Relaxed structures from a DFT study of CH2 adsorbed on bare cubic TaN(100), distorted

They can include metastable forms and reference structures, such as a clean host or a free molecule. Learned potentials proposed many of the starting structures, and made any amorphous part.

A slab (CH2N48Ta48), relaxed in r2SCAN+rVV10 with the first 32 atoms held:
99
Lattice="12.4087 0 0 0 12.4087 0 0 0 22" pbc="T T F"
N 0 0 5
N 3.102 0 5
N 6.204 0 5
N 9.306 0 5
Ta 1.551 1.551 5
Ta 4.653 1.551 5
Ta 7.755 1.551 5
Ta 10.858 1.551 5
N 0 3.102 5
N 3.102 3.102 5
N 6.204 3.102 5
N 9.306 3.102 5
Ta 1.551 4.653 5
Ta 4.653 4.653 5
Ta 7.755 4.653 5
Ta 10.858 4.653 5
N 0 6.204 5
N 3.102 6.204 5
N 6.204 6.204 5
N 9.306 6.204 5
Ta 1.551 7.755 5
Ta 4.653 7.755 5
Ta 7.755 7.755 5
Ta 10.858 7.755 5
N 0 9.306 5
N 3.102 9.306 5
N 6.204 9.306 5
N 9.306 9.306 5
Ta 1.551 10.858 5
Ta 4.653 10.858 5
Ta 7.755 10.858 5
Ta 10.858 10.858 5
Ta 2.981 0.034 7.136
Ta 9.104 0.014 7.146
N 4.666 1.402 7.091
N 10.814 1.37 7.107
N 1.531 1.72 7.115
N 7.738 1.755 7.099
Ta 3.243 3.103 7.104
Ta 9.489 3.102 7.148
N 7.738 4.448 7.099
N 1.531 4.484 7.115
N 4.667 4.802 7.091
N 10.814 4.834 7.107
Ta 2.982 6.17 7.136
Ta 9.104 6.19 7.146
N 4.646 7.577 7.149
N 10.811 7.567 7.107
N 1.59 7.917 7.146
N 7.819 7.949 7.106
Ta 3.27 9.306 7.115
N 1.59 10.696 7.146
N 7.818 10.663 7.106
N 4.646 11.036 7.149
N 10.811 11.046 7.107
Ta 6.341 0.01 7.222
Ta 12.243 3.102 7.182
Ta 0.089 6.21 7.226
Ta 6.342 6.194 7.222
Ta 6.118 9.306 7.218
Ta 9.538 9.306 7.162
Ta 12.286 9.306 7.182
Ta 0.089 12.403 7.226
Ta 6.009 3.102 7.346
Ta 1.431 1.44 9.221
Ta 7.725 1.466 9.196
Ta 10.981 1.469 9.216
N 2.973 3.102 9.24
Ta 7.726 4.738 9.195
Ta 10.981 4.736 9.216
Ta 1.43 4.764 9.221
Ta 1.428 7.646 9.241
Ta 10.979 7.666 9.226
Ta 7.653 7.817 9.214
Ta 4.785 7.858 9.249
Ta 4.785 10.754 9.25
Ta 7.653 10.795 9.214
Ta 10.979 10.947 9.226
Ta 1.428 10.967 9.242
N 9.374 3.102 9.329
N 3.123 9.306 9.345
N 9.34 9.306 9.349
N 3.087 0.013 9.379
N 3.087 6.191 9.379
N 9.288 6.238 9.428
N 9.288 12.375 9.427
Ta 4.72 1.762 9.525
N 0.001 3.102 9.518
Ta 4.72 4.44 9.525
N 0.032 9.307 9.541
N 6.151 0.027 9.575
N 6.461 3.102 9.552
N 6.151 6.176 9.574
N 12.4 6.207 9.924
N 6.25 9.306 9.883
N 12.4 12.406 9.924
C 4.588 3.101 11.288
H 3.659 3.101 11.865
H 5.464 3.1 11.945

A slab (CH2N48Ta48), relaxed in r2SCAN+rVV10 with the first 32 atoms held:
99
Lattice="12.4087 0 0 0 12.4087 0 0 0 22" pbc="T T F"
N 0 0 5
N 3.102 0 5
N 6.204 0 5
N 9.306 0 5
Ta 1.551 1.551 5
Ta 4.653 1.551 5
Ta 7.755 1.551 5
Ta 10.858 1.551 5
N 0 3.102 5
N 3.102 3.102 5
N 6.204 3.102 5
N 9.306 3.102 5
Ta 1.551 4.653 5
Ta 4.653 4.653 5
Ta 7.755 4.653 5
Ta 10.858 4.653 5
N 0 6.204 5
N 3.102 6.204 5
N 6.204 6.204 5
N 9.306 6.204 5
Ta 1.551 7.755 5
Ta 4.653 7.755 5
Ta 7.755 7.755 5
Ta 10.858 7.755 5
N 0 9.306 5
N 3.102 9.306 5
N 6.204 9.306 5
N 9.306 9.306 5
Ta 1.551 10.858 5
Ta 4.653 10.858 5
Ta 7.755 10.858 5
Ta 10.858 10.858 5
Ta 2.881 0.01 7.136
N 4.56 1.41 7.1
N 10.818 1.367 7.129
N 7.783 1.728 7.133
N 1.553 1.754 7.099
Ta 9.462 3.122 7.123
Ta 3.252 3.19 7.147
N 1.476 4.465 7.088
N 7.742 4.467 7.117
N 4.721 4.845 7.118
N 10.869 4.844 7.113
Ta 9.146 6.192 7.12
N 4.654 7.553 7.095
N 10.829 7.585 7.126
N 1.65 7.903 7.108
N 7.792 7.943 7.131
Ta 3.33 9.3 7.139
Ta 9.48 9.327 7.122
N 1.612 10.671 7.107
N 4.601 11.052 7.104
Ta 9.135 12.396 7.117
Ta 6.275 0.004 7.208
Ta 6.038 3.1 7.219
Ta 2.948 6.114 7.177
Ta 0.166 6.213 7.198
Ta 6.082 9.313 7.197
Ta 12.347 9.313 7.206
N 7.766 10.681 7.157
N 10.847 11.04 7.155
Ta 0.121 12.405 7.206
Ta 12.267 3.113 7.275
Ta 6.342 6.193 7.28
Ta 1.447 1.473 9.198
Ta 4.779 1.467 9.209
Ta 7.624 1.461 9.234
Ta 10.943 1.6 9.208
Ta 10.985 4.535 9.217
Ta 7.663 4.771 9.221
Ta 7.671 7.707 9.212
Ta 4.729 7.829 9.192
Ta 1.411 7.875 9.215
Ta 10.985 7.855 9.225
Ta 1.429 10.787 9.231
Ta 4.769 10.955 9.227
N 3.099 2.89 9.262
N 3.097 6.448 9.29
Ta 10.986 10.737 9.26
Ta 7.615 10.989 9.261
N 9.286 0.005 9.351
N 9.312 3.11 9.366
Ta 1.756 4.681 9.41
Ta 4.595 4.666 9.403
N 9.311 6.217 9.365
N 9.317 9.308 9.35
N 3.13 9.364 9.368
N 3.07 12.369 9.371
N 0.029 6.182 9.517
N 0.118 3.107 9.615
N 6.202 3.13 9.551
N 6.26 9.341 9.603
N 12.34 12.376 9.627
N 6.122 6.228 9.66
N 6.195 0.017 9.959
N 12.406 9.309 9.968
C 3.167 4.662 11.118
H 3.159 3.754 11.731
H 3.203 5.569 11.732

A slab (CH2N48Ta48), relaxed in r2SCAN+rVV10 with the first 32 atoms held:
99
Lattice="12.4087 0 0 0 12.4087 0 0 0 22" pbc="T T F"
N 0 0 5
N 3.102 0 5
N 6.204 0 5
N 9.306 0 5
Ta 1.551 1.551 5
Ta 4.653 1.551 5
Ta 7.755 1.551 5
Ta 10.858 1.551 5
N 0 3.102 5
N 3.102 3.102 5
N 6.204 3.102 5
N 9.306 3.102 5
Ta 1.551 4.653 5
Ta 4.653 4.653 5
Ta 7.755 4.653 5
Ta 10.858 4.653 5
N 0 6.204 5
N 3.102 6.204 5
N 6.204 6.204 5
N 9.306 6.204 5
Ta 1.551 7.755 5
Ta 4.653 7.755 5
Ta 7.755 7.755 5
Ta 10.858 7.755 5
N 0 9.306 5
N 3.102 9.306 5
N 6.204 9.306 5
N 9.306 9.306 5
Ta 1.551 10.858 5
Ta 4.653 10.858 5
Ta 7.755 10.858 5
Ta 10.858 10.858 5
Ta 9.123 0.001 7.14
N 4.626 1.368 7.103
N 1.624 1.731 7.125
N 7.769 1.746 7.099
Ta 9.432 3.159 7.105
N 1.573 4.464 7.102
N 10.88 4.831 7.132
N 4.67 4.866 7.073
Ta 6.359 6.238 7.128
Ta 9.143 6.17 7.137
N 4.591 7.579 7.121
N 10.857 7.562 7.144
N 1.618 7.929 7.104
N 7.843 7.928 7.094
Ta 3.304 9.334 7.132
Ta 9.504 9.309 7.145
N 1.581 10.691 7.093
N 7.8 10.684 7.121
N 10.847 11.059 7.129
Ta 0.131 0.024 7.178
Ta 6.331 0.001 7.229
N 10.794 1.399 7.152
Ta 3.276 3.124 7.205
Ta 6.078 3.138 7.209
Ta 12.326 3.087 7.217
N 7.721 4.531 7.167
Ta 0.159 6.199 7.198
Ta 2.905 6.185 7.165
Ta 6.132 9.316 7.204
Ta 12.325 9.303 7.206
N 4.654 11.057 7.152
Ta 2.913 12.402 7.157
Ta 7.68 1.454 9.194
Ta 4.73 1.587 9.192
Ta 1.47 1.653 9.237
Ta 11.021 1.657 9.243
Ta 11.004 4.524 9.236
Ta 1.475 4.576 9.228
Ta 4.668 4.565 9.185
Ta 1.44 7.834 9.217
Ta 7.624 7.845 9.196
Ta 4.772 7.874 9.215
Ta 11.003 7.877 9.239
Ta 1.438 10.789 9.213
Ta 7.649 10.797 9.241
Ta 10.973 10.761 9.232
N 3.092 0 9.331
N 9.34 3.079 9.328
N 3.098 6.22 9.338
N 9.25 6.155 9.304
Ta 4.787 10.777 9.259
N 9.291 12.391 9.349
N 6.188 6.19 9.365
N 3.128 9.317 9.412
N 9.325 9.301 9.422
N 12.396 0.009 9.54
N 3.124 3.08 9.537
N 12.386 6.202 9.535
N 6.279 3.132 9.554
N 6.168 12.393 9.651
Ta 7.798 4.665 9.806
N 0.022 9.319 9.911
N 6.219 9.305 9.937
N 0.035 3.107 9.951
C 7.921 4.763 11.74
H 8.566 5.441 12.303
H 7.33 4.121 12.399

A slab (CH2N48Ta48), relaxed in rev-vdW-DF2 with the first 32 atoms held:
99
Lattice="12.4534 0 0 0 12.4534 0 0 0 22.0792" pbc="T T F"
N 0 0 5.018
N 3.113 0 5.018
N 6.226 0 5.018
N 9.339 0 5.018
Ta 1.557 1.557 5.018
Ta 4.67 1.557 5.018
Ta 7.783 1.557 5.018
Ta 10.897 1.557 5.018
N 0 3.113 5.018
N 3.113 3.113 5.018
N 6.226 3.113 5.018
N 9.339 3.113 5.018
Ta 1.557 4.67 5.018
Ta 4.67 4.67 5.018
Ta 7.783 4.67 5.018
Ta 10.897 4.67 5.018
N 0 6.226 5.018
N 3.113 6.226 5.018
N 6.226 6.226 5.018
N 9.339 6.226 5.018
Ta 1.557 7.783 5.018
Ta 4.67 7.783 5.018
Ta 7.783 7.783 5.018
Ta 10.897 7.783 5.018
N 0 9.339 5.018
N 3.113 9.339 5.018
N 6.226 9.339 5.018
N 9.339 9.339 5.018
Ta 1.557 10.897 5.018
Ta 4.67 10.897 5.018
Ta 7.783 10.897 5.018
Ta 10.897 10.897 5.018
N 4.68 1.402 7.122
N 10.876 1.379 7.145
N 1.555 1.72 7.143
N 7.789 1.738 7.14
Ta 3.268 3.114 7.14
N 1.554 4.506 7.143
N 7.788 4.488 7.139
N 4.681 4.825 7.121
N 10.876 4.848 7.145
N 10.879 7.607 7.148
N 10.879 11.072 7.148
Ta 2.997 0.02 7.182
Ta 9.515 3.113 7.17
Ta 12.315 3.113 7.219
Ta 2.998 6.206 7.182
Ta 9.173 6.231 7.178
N 4.669 7.615 7.17
N 1.585 7.945 7.17
N 7.82 7.972 7.153
Ta 3.267 9.34 7.16
Ta 9.54 9.34 7.184
Ta 12.34 9.34 7.222
N 1.585 10.734 7.171
N 7.82 10.708 7.153
N 4.669 11.065 7.17
Ta 9.173 12.448 7.177
Ta 6.352 0.01 7.254
Ta 6.053 3.113 7.308
Ta 0.108 6.232 7.253
Ta 6.352 6.216 7.253
Ta 6.127 9.34 7.251
Ta 0.108 12.448 7.253
Ta 7.769 1.473 9.245
Ta 7.769 4.753 9.245
Ta 1.463 1.462 9.256
Ta 10.994 1.503 9.256
N 2.993 3.113 9.286
Ta 10.994 4.723 9.257
Ta 1.463 4.765 9.256
Ta 1.46 7.708 9.279
Ta 10.986 7.733 9.267
Ta 7.71 7.797 9.261
Ta 4.769 7.853 9.28
Ta 4.769 10.826 9.28
Ta 7.711 10.883 9.261
Ta 10.986 10.947 9.267
Ta 1.46 10.972 9.279
N 3.113 0.012 9.438
N 9.41 3.113 9.392
N 3.113 6.214 9.438
N 3.117 9.34 9.408
N 9.374 9.34 9.418
Ta 4.74 1.745 9.532
N 6.462 3.113 9.518
Ta 4.739 4.479 9.532
N 9.332 6.255 9.489
N 9.332 12.425 9.488
N 6.18 0.028 9.617
N 0.004 3.113 9.561
N 6.18 6.198 9.616
N 0.02 9.34 9.598
N 12.438 6.236 9.831
N 6.277 9.34 9.752
N 12.438 12.444 9.831
C 4.636 3.112 11.292
H 3.702 3.112 11.877
H 5.524 3.111 11.946

A slab (CH2N48Ta48), relaxed in vdW-DF2 with the first 32 atoms held:
99
Lattice="12.7711 0 0 0 12.7711 0 0 0 22.6424" pbc="T T F"
N 0 0 5.146
N 3.193 0 5.146
N 6.385 0 5.146
N 9.578 0 5.146
Ta 1.596 1.596 5.146
Ta 4.789 1.596 5.146
Ta 7.981 1.596 5.146
Ta 11.175 1.596 5.146
N 0 3.193 5.146
N 3.193 3.193 5.146
N 6.385 3.193 5.146
N 9.578 3.193 5.146
Ta 1.596 4.789 5.146
Ta 4.789 4.789 5.146
Ta 7.981 4.789 5.146
Ta 11.175 4.789 5.146
N 0 6.385 5.146
N 3.193 6.385 5.146
N 6.385 6.385 5.146
N 9.578 6.385 5.146
Ta 1.596 7.981 5.146
Ta 4.789 7.981 5.146
Ta 7.981 7.981 5.146
Ta 11.175 7.981 5.146
N 0 9.578 5.146
N 3.193 9.578 5.146
N 6.385 9.578 5.146
N 9.578 9.578 5.146
Ta 1.596 11.175 5.146
Ta 4.789 11.175 5.146
Ta 7.981 11.175 5.146
Ta 11.175 11.175 5.146
N 4.817 1.475 7.248
N 4.818 4.91 7.248
Ta 3.08 0.067 7.34
N 11.096 1.414 7.335
N 7.932 1.814 7.35
Ta 3.295 3.193 7.344
N 7.931 4.571 7.35
N 11.096 4.972 7.335
Ta 3.079 6.319 7.34
N 11.102 7.79 7.327
N 8.055 8.182 7.322
Ta 3.367 9.578 7.328
N 8.055 10.974 7.322
N 11.103 11.366 7.327
Ta 6.526 0.007 7.428
Ta 9.331 0.023 7.355
N 1.545 1.766 7.357
Ta 9.749 3.193 7.379
Ta 12.569 3.192 7.384
N 1.544 4.619 7.357
Ta 6.526 6.378 7.428
Ta 9.331 6.362 7.355
N 4.756 7.788 7.391
N 1.647 8.126 7.381
Ta 9.831 9.578 7.369
Ta 12.638 9.578 7.4
N 1.646 11.031 7.381
N 4.756 11.368 7.391
Ta 0.058 6.388 7.482
Ta 6.306 9.578 7.455
Ta 0.058 12.768 7.482
Ta 6.17 3.192 7.664
Ta 1.434 1.476 9.54
Ta 7.896 1.494 9.521
Ta 11.306 1.494 9.528
N 3.047 3.193 9.549
Ta 1.434 4.91 9.54
Ta 7.897 4.892 9.521
Ta 11.306 4.891 9.528
Ta 1.452 7.827 9.549
Ta 11.32 7.867 9.536
Ta 7.865 8.079 9.514
Ta 7.865 11.077 9.514
Ta 1.452 11.33 9.549
Ta 11.32 11.29 9.536
N 3.135 0.052 9.64
N 9.639 3.193 9.553
N 3.135 6.333 9.639
Ta 4.961 8.111 9.563
N 3.267 9.578 9.591
N 9.592 9.578 9.58
Ta 4.961 11.043 9.563
N 9.547 6.412 9.653
N 9.547 12.744 9.652
N 12.742 3.193 9.781
N 0.045 9.579 9.784
N 6.316 0.031 9.858
Ta 4.817 1.838 9.917
N 6.652 3.193 9.921
Ta 4.816 4.542 9.918
N 6.316 6.353 9.857
N 12.751 0.001 10.28
N 12.751 6.385 10.28
N 6.435 9.578 10.258
C 4.712 3.189 11.711
H 3.791 3.188 12.3
H 5.593 3.189 12.355

A slab (CH2N48Ta48), relaxed in RPBE with the first 32 atoms held:
99
Lattice="12.5552 0 0 0 12.5552 0 0 0 22.2596" pbc="T T F"
N 0 0 5.059
N 3.139 0 5.059
N 6.277 0 5.059
N 9.416 0 5.059
Ta 1.569 1.569 5.059
Ta 4.708 1.569 5.059
Ta 7.846 1.569 5.059
Ta 10.986 1.569 5.059
N 0 3.139 5.059
N 3.139 3.139 5.059
N 6.277 3.139 5.059
N 9.416 3.139 5.059
Ta 1.569 4.708 5.059
Ta 4.708 4.708 5.059
Ta 7.846 4.708 5.059
Ta 10.986 4.708 5.059
N 0 6.277 5.059
N 3.139 6.277 5.059
N 6.277 6.277 5.059
N 9.416 6.277 5.059
Ta 1.569 7.846 5.059
Ta 4.708 7.846 5.059
Ta 7.846 7.846 5.059
Ta 10.986 7.846 5.059
N 0 9.416 5.059
N 3.139 9.416 5.059
N 6.277 9.416 5.059
N 9.416 9.416 5.059
Ta 1.569 10.986 5.059
Ta 4.708 10.986 5.059
Ta 7.846 10.986 5.059
Ta 10.986 10.986 5.059
Ta 3.022 0.028 7.23
Ta 9.229 0.003 7.234
N 4.72 1.418 7.168
N 10.947 1.394 7.196
N 1.56 1.738 7.2
N 7.835 1.761 7.19
Ta 3.286 3.139 7.201
Ta 9.589 3.139 7.234
N 1.56 4.54 7.201
N 7.835 4.516 7.19
N 4.721 4.859 7.167
N 10.947 4.884 7.196
Ta 3.022 6.248 7.23
Ta 9.229 6.273 7.235
N 4.697 7.673 7.232
N 10.948 7.665 7.196
N 1.605 8.009 7.23
N 7.903 8.04 7.198
Ta 3.296 9.416 7.211
N 1.604 10.823 7.23
N 7.902 10.792 7.198
N 4.697 11.16 7.232
N 10.948 11.167 7.196
Ta 6.4 0.009 7.299
Ta 12.406 3.139 7.266
Ta 0.089 6.282 7.29
Ta 6.4 6.269 7.299
Ta 6.192 9.416 7.284
Ta 9.633 9.416 7.253
Ta 12.44 9.416 7.271
Ta 0.089 12.551 7.29
Ta 6.087 3.139 7.407
Ta 1.448 1.46 9.323
Ta 7.815 1.481 9.305
Ta 11.099 1.491 9.322
Ta 1.448 4.818 9.323
Ta 7.815 4.796 9.305
Ta 11.098 4.787 9.323
Ta 1.445 7.741 9.345
Ta 11.095 7.763 9.334
Ta 7.754 7.899 9.322
Ta 7.754 10.933 9.322
Ta 1.445 11.091 9.345
Ta 11.095 11.069 9.334
N 3.01 3.139 9.373
Ta 4.84 7.946 9.351
Ta 4.84 10.885 9.351
N 3.114 0.011 9.507
N 9.488 3.139 9.457
N 3.114 6.266 9.507
N 3.165 9.416 9.476
N 9.45 9.416 9.49
Ta 4.773 1.782 9.642
N 6.526 3.139 9.644
N 12.547 3.139 9.638
Ta 4.773 4.493 9.642
N 9.394 6.307 9.564
N 9.394 12.525 9.564
N 6.229 0.025 9.697
N 6.229 6.252 9.696
N 0.022 9.416 9.666
N 12.54 6.282 10.015
N 6.328 9.416 9.967
N 12.54 12.551 10.015
C 4.667 3.137 11.424
H 3.738 3.137 12.017
H 5.549 3.137 12.082
